Relaxed surfaces of FeNb2 (I4/mmm)

Miller indices refer to the conventional cell with roughly a = 3.1 Å, c = 9.6 Å. A slab's termination, or an adsorbate's site, needn't be the most stable one. Unless it was free, the lattice is the bulk crystal's, which may come from another functional.

A (103) slab (5 Fe and 10 Nb atoms, net moment 5.2 μB), relaxed in r2SCAN:
15
Lattice="3.1305 0 0 -1.5652 6.7907 0 0 0 23.9679" pbc="T T F"
Nb 0 4.699 7.414
Nb 0 0.308 7.516
Fe 1.565 2.524 7.664
Fe 1.565 0.279 9.695
Nb 0.001 2.494 9.67
Nb 1.565 4.918 9.776
Nb 0 0.314 11.907
Fe 0 4.923 11.984
Nb 1.565 2.741 12.061
Nb 1.565 4.928 14.192
Nb 1.565 0.56 14.298
Fe 0 2.775 14.273
Fe 0 0.531 16.304
Nb 1.565 2.747 16.452
Nb 0 5.146 16.554

A (110) slab (5 Fe and 10 Nb atoms, net moment 3.2 μB), relaxed in r2SCAN:
15
Lattice="4.4271 0 0 -2.2136 4.9055 0 0 0 23.6343" pbc="T T F"
Nb 2.214 1.52 7.404
Nb 0 3.386 7.404
Fe 0 0 7.576
Fe 2.214 0 9.561
Nb 0 1.547 9.583
Nb 2.214 3.358 9.583
Fe 0 0 11.817
Nb 2.214 1.531 11.817
Nb 0 3.374 11.817
Fe 2.214 0 14.073
Nb 0 1.547 14.051
Nb 2.214 3.358 14.051
Fe 0 0 16.059
Nb 2.214 1.52 16.23
Nb 0 3.386 16.23

A (101) slab (4 Fe and 8 Nb atoms, net moment 3.6 μB), relaxed in r2SCAN:
12
Lattice="3.1305 0 0 -1.5652 5.1492 0 0 0 25.7777" pbc="T T F"
Nb 1.565 0.973 7.52
Fe 1.565 4.366 8.493
Nb 0 2.293 9.359
Nb 1.565 0.063 10.394
Fe 1.565 3.249 11.397
Nb 0 1.32 12.421
Nb 0 4.221 13.357
Fe 1.565 2.291 14.38
Nb 0 0.328 15.384
Nb 0 3.248 16.419
Fe 1.565 1.174 17.285
Nb 1.565 4.568 18.257

A (102) slab (8 Fe and 16 Nb atoms, net moment 8.1 μB), relaxed in r2SCAN:
24
Lattice="3.1305 0 0 0 11.6385 0 0 0 25.0065" pbc="T T F"
Nb 0 5.232 7.504
Fe 1.565 3.358 8.134
Nb 0 1.197 8.363
Nb 1.565 10.485 8.703
Fe 0 8.427 9.314
Nb 1.565 6.182 9.591
Nb 0 3.755 10.105
Fe 1.565 1.576 10.515
Nb 0 11.119 11
Nb 1.565 8.734 11.34
Fe 0 6.6 11.814
Nb 1.565 4.48 12.341
Nb 0 2.032 12.665
Fe 1.565 11.551 13.193
Nb 0 9.416 13.666
Nb 1.565 7.031 14.006
Fe 0 4.936 14.492
Nb 1.565 2.756 14.902
Nb 0 0.33 15.415
Fe 1.565 9.723 15.692
Nb 0 7.665 16.304
Nb 1.565 5.315 16.644
Fe 0 3.154 16.873
Nb 1.565 1.28 17.502

A (112) slab (6 Fe and 12 Nb atoms, net moment 7.1 μB), relaxed in r2SCAN:
18
Lattice="4.4271 0 0 0 5.3818 0 0 0 26.1288" pbc="T T F"
Nb 0 3.076 7.634
Fe 2.214 4.409 8.254
Nb 0 0.466 8.603
Nb 2.214 2.121 9.331
Fe 0 3.564 10.056
Nb 2.214 4.937 10.665
Nb 0 1.252 11.4
Fe 2.214 2.646 12.061
Nb 0 4.041 12.701
Nb 2.214 0.349 13.428
Fe 0 1.745 14.068
Nb 2.214 3.139 14.729
Nb 0 4.836 15.464
Fe 2.214 0.826 16.073
Nb 0 2.269 16.797
Nb 2.214 3.925 17.525
Fe 0 5.363 17.875
Nb 2.214 1.315 18.495

A (105) slab (14 Fe and 28 Nb atoms, net moment 16.2 μB), relaxed in r2SCAN:
42
Lattice="3.1305 0 0 0 18.473 0 0 0 26.4181" pbc="T T F"
Fe 0 0.248 7.588
Nb 1.565 2.286 7.964
Nb 0 11.416 8.148
Nb 0 4.537 8.585
Nb 1.565 13.675 8.583
Fe 0 15.743 9.198
Fe 1.565 6.534 9.275
Nb 0 8.624 9.371
Nb 1.565 17.941 9.453
Nb 0 1.8 10.266
Nb 1.565 11.009 10.319
Fe 1.565 3.931 10.703
Fe 0 13.171 10.698
Nb 0 6.074 11.217
Nb 1.565 15.309 11.183
Nb 1.565 8.404 11.839
Nb 0 17.642 11.897
Fe 1.565 1.272 12.422
Fe 0 10.507 12.45
Nb 0 3.403 12.845
Nb 1.565 12.653 12.869
Nb 0 14.963 13.549
Nb 1.565 5.739 13.573
Fe 0 7.87 13.996
Fe 1.565 17.108 13.968
Nb 1.565 9.973 14.522
Nb 0 0.739 14.579
Nb 1.565 3.068 15.201
Nb 0 12.306 15.235
Fe 0 5.211 15.715
Fe 1.565 14.444 15.72
Nb 0 16.606 16.099
Nb 1.565 7.343 16.153
Nb 1.565 0.518 17.047
Nb 0 9.674 16.965
Fe 0 2.608 17.143
Fe 1.565 11.872 17.221
Nb 1.565 4.605 17.833
Nb 0 13.94 17.835
Nb 1.565 16.199 18.27
Nb 0 6.856 18.454
Fe 1.565 8.894 18.83

A (116) slab (8 Fe and 16 Nb atoms, net moment 7.1 μB), relaxed in r2SCAN:
24
Lattice="4.4271 0 0 0 8.2561 0 0 0 24.1521" pbc="T T F"
Nb 0 3.79 7.526
Nb 0 6.647 7.692
Fe 0 1.13 7.755
Nb 2.214 2.04 8.66
Nb 2.214 4.941 8.827
Fe 2.214 7.596 8.861
Nb 0 0.3 10.038
Fe 0 5.883 10.082
Nb 0 3.19 10.187
Nb 2.214 6.734 11.333
Fe 2.214 4.068 11.404
Nb 2.214 1.383 11.477
Fe 0 2.25 12.748
Nb 0 4.935 12.675
Nb 0 7.839 12.819
Nb 2.214 3.127 13.965
Fe 2.214 0.435 14.07
Nb 2.214 6.017 14.114
Nb 0 1.376 15.325
Fe 0 6.977 15.291
Nb 0 4.277 15.492
Fe 2.214 5.187 16.397
Nb 2.214 7.927 16.46
Nb 2.214 2.528 16.626

A (211) slab (8 Fe and 16 Nb atoms, net moment 10.2 μB), relaxed in r2SCAN:
24
Lattice="5.3818 0 0 2.6505 6.445 0 0 0 25.4346" pbc="T T F"
Nb 5.874 2.553 7.599
Fe 3.663 3.795 8.1
Nb 6.625 5.078 8.352
Nb 4.097 6.264 8.74
Fe 4.594 1.123 9.283
Nb 2.185 2.423 9.682
Nb 4.97 3.639 10.207
Fe 2.624 4.928 10.637
Nb 5.724 6.237 11.101
Nb 0.498 0.965 11.535
Fe 3.565 2.257 12.05
Nb 6.648 3.565 12.495
Nb 4.035 4.764 12.94
Fe 7.118 6.071 13.384
Nb 2.152 0.919 13.9
Nb 4.959 2.092 14.334
Fe 2.677 3.4 14.798
Nb 5.713 4.689 15.228
Nb 3.116 5.906 15.752
Fe 3.439 0.761 16.151
Nb 1.204 2.064 16.695
Nb 4.057 3.25 17.083
Fe 7.02 4.533 17.335
Nb 4.809 5.775 17.836

A (213) slab (8 Fe and 16 Nb atoms, net moment 9.1 μB), relaxed in r2SCAN:
24
Lattice="5.3818 0 0 0.9104 6.9404 0 0 0 23.8701" pbc="T T F"
Nb 3.155 3.803 7.605
Nb 1.429 6.065 7.563
Fe 4.54 1.482 7.698
Nb 0.513 3.432 8.625
Nb 2.179 1.089 8.682
Fe 4.49 5.726 8.79
Nb 4.961 0.771 9.971
Fe 3.544 3.066 9.996
Nb 2.162 5.363 10.057
Fe 2.637 0.392 11.254
Nb 1.252 2.662 11.297
Nb 4.949 4.987 11.25
Nb 4.049 2.29 12.573
Fe 2.664 4.56 12.616
Nb 1.262 6.906 12.62
Nb 4.049 6.53 13.813
Fe 1.757 1.887 13.874
Nb 5.722 4.182 13.899
Fe 1.721 6.167 15.08
Nb 4.788 1.52 15.245
Nb 3.122 3.864 15.188
Fe 0.761 3.47 16.172
Nb 2.146 1.15 16.265
Nb 4.783 5.828 16.307
